Relaxed structures: Pa-3 RuS2(100) on Fm-3m LiCl(100)

2 cells of RuS2(100) on 5 of LiCl(100), with [01-1] along [01-3]; the film is strained by +1.1% and +1.1% in the plane and −0.3% along its normal. The learned potential PET-MAD placed the film on the substrate, for up to three pairs of terminations. DFT then relaxed up to 6 Å on each side of the interface, with the rest of the substrate held and the rest of the film rigid, and the same atoms of each slab alone.

The interface (40 Cl, 40 Li, 32 Ru and 64 S atoms), relaxed in r2SCAN+rVV10:
176
Lattice="3.5939 7.1879 0 -7.1879 3.5939 0 0 0 56" pbc="T T F"
Cl -3.591 3.591 7.206
Cl 0.003 3.591 7.206
Cl -3.591 7.185 7.206
Cl 0.003 7.185 7.206
Cl -3.591 10.779 7.206
Li -1.794 1.8 7.382
Li -5.388 5.394 7.382
Li -1.794 5.394 7.382
Li 1.8 5.394 7.382
Li -1.794 8.988 7.382
Li -7.179 3.6 9.747
Li -3.585 3.6 9.747
Li 0.009 3.6 9.747
Li -3.585 7.194 9.747
Li 0.009 7.194 9.747
Cl -1.797 1.794 9.813
Cl -5.391 5.388 9.813
Cl -1.797 5.388 9.813
Cl 1.797 5.388 9.813
Cl -1.797 8.982 9.813
Cl 0 0 12.331
Li -1.797 1.797 12.331
Cl -3.594 3.594 12.331
Cl 0 3.594 12.331
Li -5.391 5.391 12.331
Li -1.797 5.391 12.331
Li 1.797 5.391 12.331
Cl -3.594 7.188 12.331
Cl 0 7.188 12.331
Li -1.797 8.985 12.331
Li 0 0 14.873
Cl -1.797 1.797 14.873
Li -3.594 3.594 14.873
Li 0 3.594 14.873
Cl -5.391 5.391 14.873
Cl -1.797 5.391 14.873
Cl 1.797 5.391 14.873
Li -3.594 7.188 14.873
Li 0 7.188 14.873
Cl -1.797 8.985 14.873
Cl 0 0 17.414
Li -1.797 1.797 17.414
Cl -3.594 3.594 17.414
Cl 0 3.594 17.414
Li -5.391 5.391 17.414
Li -1.797 5.391 17.414
Li 1.797 5.391 17.414
Cl -3.594 7.188 17.414
Cl 0 7.188 17.414
Li -1.797 8.985 17.414
Li 0 0 19.955
Cl -1.797 1.797 19.955
Li -3.594 3.594 19.955
Li 0 3.594 19.955
Cl -5.391 5.391 19.955
Cl -1.797 5.391 19.955
Cl 1.797 5.391 19.955
Li -3.594 7.188 19.955
Li 0 7.188 19.955
Cl -1.797 8.985 19.955
Li -1.797 8.944 22.344
Cl 0.026 3.651 22.449
Li -1.802 1.762 22.477
Cl -3.638 3.559 22.488
Li -5.363 5.426 22.508
Cl -3.553 10.723 22.532
Li -1.828 5.419 22.589
Li 1.826 5.42 22.584
Cl -3.558 7.241 22.561
Cl -0.036 7.182 22.572
Cl -1.757 1.808 24.834
Li -0.036 3.577 24.837
Cl -5.391 5.443 24.912
Li -3.57 3.518 24.952
Li 0.023 0.123 25.092
Cl -1.863 5.292 25.099
Cl 1.878 5.468 25.346
Li -0.024 7.095 25.316
Li -3.658 7.163 25.384
Cl -1.63 8.961 25.955
S -1.824 1.587 28.047
S -5.854 4.621 28.023
S -0.419 6.446 28
S -3.619 6.958 27.976
Ru -1.788 8.25 28.601
Ru -0.001 2.836 28.69
Ru -3.617 4.716 28.672
Ru 1.769 6.514 28.668
S -3.483 2.403 29.175
S 1.911 4.196 29.15
S -1.277 4.783 29.158
S -3.072 10.168 29.16
S -0.333 2.097 30.75
S -4.331 5.111 30.737
S 1.062 6.909 30.736
S -2.121 7.496 30.703
Ru -2.626 2.012 31.373
Ru -6.211 3.803 31.367
Ru -0.821 5.605 31.36
Ru -4.411 7.402 31.351
S 0.487 3.729 31.996
S -2.698 4.297 31.998
S 2.691 6.093 31.993
S -1.318 9.11 31.989
S -1.807 1.606 33.535
S -5.799 4.615 33.539
S -0.408 6.412 33.539
S -3.604 6.997 33.535
Ru 0.083 2.909 34.16
Ru -3.512 4.71 34.159
Ru 1.879 6.507 34.159
Ru -1.714 8.3 34.16
S -3.419 2.419 34.781
S 1.972 4.216 34.781
S -1.22 4.798 34.785
S -3.017 10.189 34.785
S -0.323 2.102 36.336
S -4.316 5.115 36.338
S 1.074 6.912 36.338
S -2.12 7.493 36.336
Ru -2.613 2.011 36.961
Ru -6.203 3.809 36.962
Ru -0.812 5.606 36.962
Ru -4.41 7.402 36.961
S 0.487 3.715 37.583
S -2.703 4.302 37.583
S 2.688 6.099 37.583
S -1.31 9.106 37.583
S -1.807 1.606 39.137
S -5.799 4.615 39.142
S -0.408 6.412 39.142
S -3.604 6.997 39.137
Ru 0.083 2.909 39.762
Ru -3.512 4.71 39.762
Ru 1.879 6.507 39.762
Ru -1.714 8.3 39.762
S -3.419 2.419 40.383
S 1.972 4.216 40.383
S -1.22 4.798 40.387
S -3.017 10.189 40.387
S -0.323 2.102 41.939
S -4.316 5.115 41.941
S 1.074 6.912 41.941
S -2.12 7.493 41.939
Ru -2.613 2.011 42.563
Ru -6.203 3.809 42.564
Ru -0.812 5.606 42.564
Ru -4.41 7.402 42.563
S 0.487 3.715 43.186
S -2.703 4.302 43.186
S 2.688 6.099 43.186
S -1.31 9.106 43.186
S -1.799 1.597 44.734
S -5.803 4.625 44.736
S -0.412 6.422 44.736
S -3.596 6.988 44.734
Ru 0.079 2.918 45.365
Ru -3.507 4.693 45.364
Ru 1.884 6.49 45.364
Ru -1.718 8.309 45.365
S -3.439 2.404 45.987
S 1.952 4.201 45.987
S -1.242 4.792 45.987
S -3.039 10.183 45.987
S -0.392 2.072 47.573
S -4.389 5.085 47.573
S 1.001 6.882 47.573
S -2.189 7.463 47.573
Ru -2.731 2.014 48.045
Ru -6.294 3.726 48.044
Ru -0.903 5.522 48.044
Ru -4.528 7.404 48.045
S 0.434 3.715 48.724
S -2.745 4.267 48.725
S 2.646 6.064 48.725
S -1.363 9.106 48.724

The strained slab of Pa-3 RuS2(100) alone (32 Ru and 64 S atoms), relaxed in r2SCAN+rVV10:
96
Lattice="3.5939 7.1879 0 -7.1879 3.5939 0 0 0 34.56" pbc="T T F"
S -1.812 1.588 6.904
S -5.821 4.632 6.905
S -0.43 6.429 6.905
S -3.609 6.979 6.904
Ru 0.007 2.835 7.587
Ru -3.617 4.726 7.587
Ru 1.774 6.523 7.587
Ru -1.79 8.226 7.587
S -3.471 2.401 8.077
S 1.92 4.198 8.077
S -1.269 4.783 8.077
S -3.066 10.174 8.077
S -0.318 2.1 9.649
S -4.319 5.118 9.649
S 1.072 6.915 9.649
S -2.115 7.491 9.649
Ru -2.607 2.02 10.281
Ru -6.198 3.809 10.282
Ru -0.807 5.606 10.282
Ru -4.404 7.411 10.281
S 0.496 3.73 10.914
S -2.689 4.303 10.914
S 2.702 6.1 10.914
S -1.301 9.121 10.914
S -1.793 1.613 12.453
S -5.785 4.622 12.458
S -0.394 6.419 12.458
S -3.59 7.004 12.453
Ru 0.097 2.917 13.078
Ru -3.498 4.718 13.078
Ru 1.893 6.515 13.078
Ru -1.7 8.307 13.078
S -3.405 2.427 13.699
S 1.986 4.224 13.699
S -1.206 4.806 13.703
S -3.003 10.197 13.703
S -0.309 2.11 15.255
S -4.302 5.123 15.256
S 1.089 6.92 15.256
S -2.106 7.5 15.255
Ru -2.599 2.018 15.879
Ru -6.189 3.816 15.88
Ru -0.798 5.613 15.88
Ru -4.396 7.409 15.879
S 0.501 3.723 16.502
S -2.689 4.309 16.502
S 2.702 6.106 16.502
S -1.296 9.114 16.502
S -1.793 1.613 18.056
S -5.785 4.622 18.06
S -0.394 6.419 18.06
S -3.59 7.004 18.056
Ru 0.097 2.917 18.681
Ru -3.498 4.718 18.68
Ru 1.893 6.515 18.68
Ru -1.7 8.307 18.681
S -3.405 2.427 19.302
S 1.986 4.224 19.302
S -1.206 4.806 19.306
S -3.003 10.197 19.306
S -0.309 2.11 20.857
S -4.302 5.123 20.859
S 1.089 6.92 20.859
S -2.106 7.5 20.857
Ru -2.599 2.018 21.482
Ru -6.189 3.816 21.483
Ru -0.798 5.613 21.483
Ru -4.396 7.409 21.482
S 0.501 3.723 22.104
S -2.689 4.309 22.104
S 2.702 6.106 22.104
S -1.296 9.114 22.104
S -1.785 1.605 23.653
S -5.789 4.632 23.654
S -0.398 6.429 23.654
S -3.582 6.996 23.653
Ru 0.093 2.925 24.284
Ru -3.493 4.701 24.282
Ru 1.898 6.497 24.282
Ru -1.703 8.316 24.284
S -3.425 2.411 24.905
S 1.966 4.208 24.905
S -1.228 4.799 24.906
S -3.025 10.19 24.906
S -0.378 2.079 26.491
S -4.375 5.092 26.491
S 1.016 6.889 26.491
S -2.175 7.47 26.491
Ru -2.717 2.021 26.963
Ru -6.28 3.733 26.963
Ru -0.889 5.53 26.963
Ru -4.514 7.412 26.963
S 0.448 3.722 27.643
S -2.731 4.274 27.643
S 2.659 6.071 27.643
S -1.349 9.113 27.643
